Relaxed structures from a DFT study of the aqueous equilibrium [SiO(H2SiO4)(OH)2]²⁻ + H4SiO4 ⇌ [SiO(H2SiO4)(H3SiO4)(OH)]²⁻ + H2O; ligand, in any protonation state: silicate

They can include metastable forms and fragments. Learned potentials proposed many of the starting structures.

A dissolved species (6 H, 10 O and 3 Si atoms, charge -2, singlet), relaxed in B3LYP-D4 in a continuum of water:
19
pbc="F F F"
Si -0.851 -1.369 -0.117
O -1.719 0.028 -0.035
Si -1.408 1.644 -0.064
O -0.158 2.139 0.769
O -2.833 2.33 0.466
O -1.293 1.951 -1.703
O 0.677 -0.907 -0.631
Si 1.993 -0.578 0.297
O 2.101 1.013 0.585
O 3.396 -0.96 -0.469
O 1.824 -1.501 1.65
O -0.726 -2.183 1.232
O -1.567 -2.174 -1.38
H -2.731 3.095 1.05
H -1.023 2.85 -1.943
H 1.181 1.5 0.659
H 3.597 -1.9 -0.589
H 0.884 -1.867 1.681
H -1.345 -3.113 -1.459

A dissolved species (6 H, 10 O and 3 Si atoms, charge -2, singlet), relaxed in B3LYP-D4 in a continuum of water:
19
pbc="F F F"
Si -0.195 0.175 -1.454
O 1.201 -0.008 -0.621
Si 1.72 -1.382 0.209
O 1.341 -1.13 1.787
O 3.382 -1.341 0.228
O 1.084 -2.649 -0.504
O -1.326 0.843 -0.496
Si -1.588 0.996 1.136
O -1.068 -0.199 2.019
O -0.874 2.472 1.446
O -3.232 1.172 1.32
O -0.621 -1.311 -1.993
O -0.041 1.231 -2.699
H 3.819 -1.706 -0.555
H 0.4 -0.76 1.915
H -0.815 2.724 2.379
H -3.644 1.911 0.849
H -0.044 -1.996 -1.509
H 0.5 0.957 -3.455

A dissolved species (8 H, 11 O and 3 Si atoms, charge -2, singlet), relaxed in B3LYP-D4 in a continuum of water:
22
pbc="F F F"
Si -0.358 -0.59 -1.167
O -0.561 0.75 -0.009
Si 0.123 2.171 0.322
O 0.528 2.925 -1.095
O 1.409 2.02 1.307
O -0.913 3.184 1.123
O 0.461 -1.519 -0.028
Si 0.714 -1.365 1.595
O 1.877 -0.369 2.002
O -0.772 -1.001 2.279
O 1.07 -2.886 2.174
O -0.153 -1.862 -2.397
O -2.048 -0.712 -1.225
O 0.46 0.479 -2.213
H 0.622 2.229 -1.786
H 0.44 -3.586 1.949
H -1.695 3.476 0.632
H -1.193 -0.275 1.785
H -0.107 -2.742 -2
H -2.317 -1.407 -1.842
H 1.627 1.044 1.605
H 0.782 0.036 -3.01

A dissolved species (6 H, 10 O and 3 Si atoms, charge -2, singlet), relaxed in B3LYP-D4 in a continuum of water:
19
pbc="F F F"
Si -0.837 -1.495 0.009
O -1.764 -0.135 0.138
Si -1.459 1.489 0.105
O -0.238 1.957 0.995
O -2.937 2.11 0.543
O -1.29 1.934 -1.498
O 0.635 -0.945 -0.578
Si 1.998 -0.613 0.28
O 2.066 0.975 0.611
O 3.357 -1.038 -0.539
O 1.942 -1.581 1.605
O -0.614 -2.307 1.343
O -1.526 -2.428 -1.178
H -2.975 3.069 0.665
H -0.381 1.925 -1.834
H 1.133 1.413 0.773
H 3.724 -0.397 -1.165
H 1.014 -1.971 1.687
H -1.85 -1.962 -1.963

A dissolved species (6 H, 10 O and 3 Si atoms, charge -2, singlet), relaxed in B3LYP-D4 in a continuum of water:
19
pbc="F F F"
Si -0.843 -1.32 -0.148
O -1.686 0.091 -0.196
Si -1.39 1.711 -0.136
O -0.1 2.128 0.678
O -2.778 2.424 0.455
O -1.384 2.136 -1.747
O 0.71 -0.941 -0.657
Si 2.017 -0.605 0.282
O 2.149 0.993 0.513
O 3.425 -1.042 -0.445
O 1.806 -1.475 1.663
O -0.769 -2.031 1.263
O -1.549 -2.202 -1.365
H -2.822 2.513 1.418
H -1.157 3.057 -1.941
H 1.228 1.484 0.576
H 3.611 -1.989 -0.524
H 0.847 -1.79 1.703
H -1.315 -3.141 -1.392

A dissolved species (6 H, 10 O and 3 Si atoms, charge -2, singlet), relaxed in B3LYP-D4 in a continuum of water:
19
pbc="F F F"
Si -0.861 -1.37 -0.097
O -1.733 0.026 -0.046
Si -1.415 1.639 -0.035
O -0.167 2.114 0.814
O -2.863 2.262 0.511
O -1.27 2.024 -1.656
O 0.664 -0.919 -0.63
Si 1.988 -0.583 0.285
O 2.096 1.009 0.566
O 3.385 -0.965 -0.493
O 1.833 -1.502 1.642
O -0.727 -2.151 1.27
O -1.583 -2.205 -1.338
H -2.865 3.208 0.712
H -0.769 2.829 -1.848
H 1.174 1.489 0.667
H 3.583 -1.905 -0.618
H 0.888 -1.856 1.689
H -1.359 -3.145 -1.396

A dissolved species with 12 outer waters (30 H, 22 O and 3 Si atoms, charge -2, singlet), relaxed in B3LYP-D4 in a continuum of water:
55
pbc="F F F"
Si -0.25 -1.369 -0.042
O -0.872 0.018 -0.668
Si -0.769 1.652 -0.504
O 0.728 2.203 -0.558
O -1.512 2.077 0.917
O -1.732 2.207 -1.723
O 1.395 -1.12 0.077
Si 2.257 -0.351 1.243
O 2.689 1.139 0.767
O 3.623 -1.149 1.619
O 1.234 -0.273 2.55
O -0.81 -1.712 1.411
O -0.51 -2.577 -1.12
H -0.913 2.192 1.7
H -1.751 3.192 -1.839
H 1.947 1.615 0.261
H 3.477 -2.029 2.063
H 0.406 -0.802 2.39
H -0.202 -2.419 -2.056
O 0.169 2.222 3.039
H -0.312 2.198 3.88
H 0.586 1.331 2.955
O -2.871 -0.141 2.004
H -2.114 -0.776 1.839
H -2.517 0.71 1.667
O 3.022 -3.504 2.784
H 3.198 -3.47 3.736
H 2.038 -3.616 2.709
O -4.472 -0.91 -0.05
H -5.386 -0.918 0.271
H -3.926 -0.626 0.732
O 2.703 -0.755 -3.089
H 2.502 0.213 -2.977
H 3.314 -0.798 -3.839
O 0.331 -3.829 2.462
H -0.152 -3.013 2.11
H -0.176 -4.133 3.229
O -1.557 4.916 -1.946
H -2.189 5.369 -1.366
H -0.678 5.012 -1.495
O 0.909 4.832 -0.768
H 0.88 3.836 -0.633
H 0.939 5.209 0.124
O 2.082 1.864 -2.796
H 1.562 1.996 -1.945
H 2.873 2.413 -2.695
O -4.166 0.9 -2.168
H -4.258 0.279 -1.411
H -3.316 1.367 -2.01
O 0.365 -2.043 -3.589
H 0.57 -2.843 -4.096
H 1.238 -1.59 -3.451
O 0.184 -5.104 -0.058
H 0.254 -4.814 0.877
H -0.063 -4.276 -0.524

A dissolved species with 12 outer waters (30 H, 22 O and 3 Si atoms, charge -2, singlet), relaxed in B3LYP-D4 in a continuum of water:
55
pbc="F F F"
Si 0.174 0.93 -2.096
O 1.506 0.456 -1.271
Si 1.925 -1.049 -0.683
O 1.313 -1.142 0.837
O 3.562 -1.066 -0.44
O 1.394 -2.137 -1.718
O -0.878 1.647 -1.086
Si -1.296 1.519 0.509
O -0.938 0.091 1.123
O -0.489 2.752 1.256
O -2.902 1.875 0.628
O -0.484 -0.442 -2.737
O 0.532 2.006 -3.259
H 4.127 -1.261 -1.203
H 0.427 -0.652 0.96
H -0.606 2.817 2.241
H -3.509 1.537 -0.088
H 0.072 -1.236 -2.501
H 1.126 1.635 -3.968
O 2.303 2.586 1.195
H 2.591 3.056 1.99
H 1.322 2.662 1.206
O 2.169 0.773 -5.008
H 2.256 -0.17 -4.705
H 1.793 0.717 -5.899
O 2.462 -1.805 -4.135
H 2.048 -1.975 -3.237
H 2.026 -2.424 -4.739
O -3.795 0.851 3.097
H -3.008 0.394 3.431
H -3.515 1.21 2.226
O -2.287 -2.05 0.503
H -2.923 -2.249 1.205
H -1.799 -1.212 0.789
O -0.409 0.035 3.754
H -0.645 0.024 2.784
H 0.546 -0.188 3.759
O -4.444 0.989 -1.371
H -5.326 0.702 -1.09
H -3.971 0.154 -1.645
O -3.05 -1.228 -2.003
H -2.17 -0.928 -2.324
H -2.859 -1.583 -1.101
O 2.337 -0.678 3.288
H 2.017 -0.919 2.38
H 2.514 -1.524 3.726
O 4.752 0.006 1.891
H 4.415 -0.337 1.037
H 4.005 -0.159 2.502
O -0.741 2.712 3.949
H -1.658 2.868 4.222
H -0.62 1.726 4
O -0.491 -3.838 -0.774
H 0.212 -3.222 -1.113
H -1.115 -3.257 -0.292
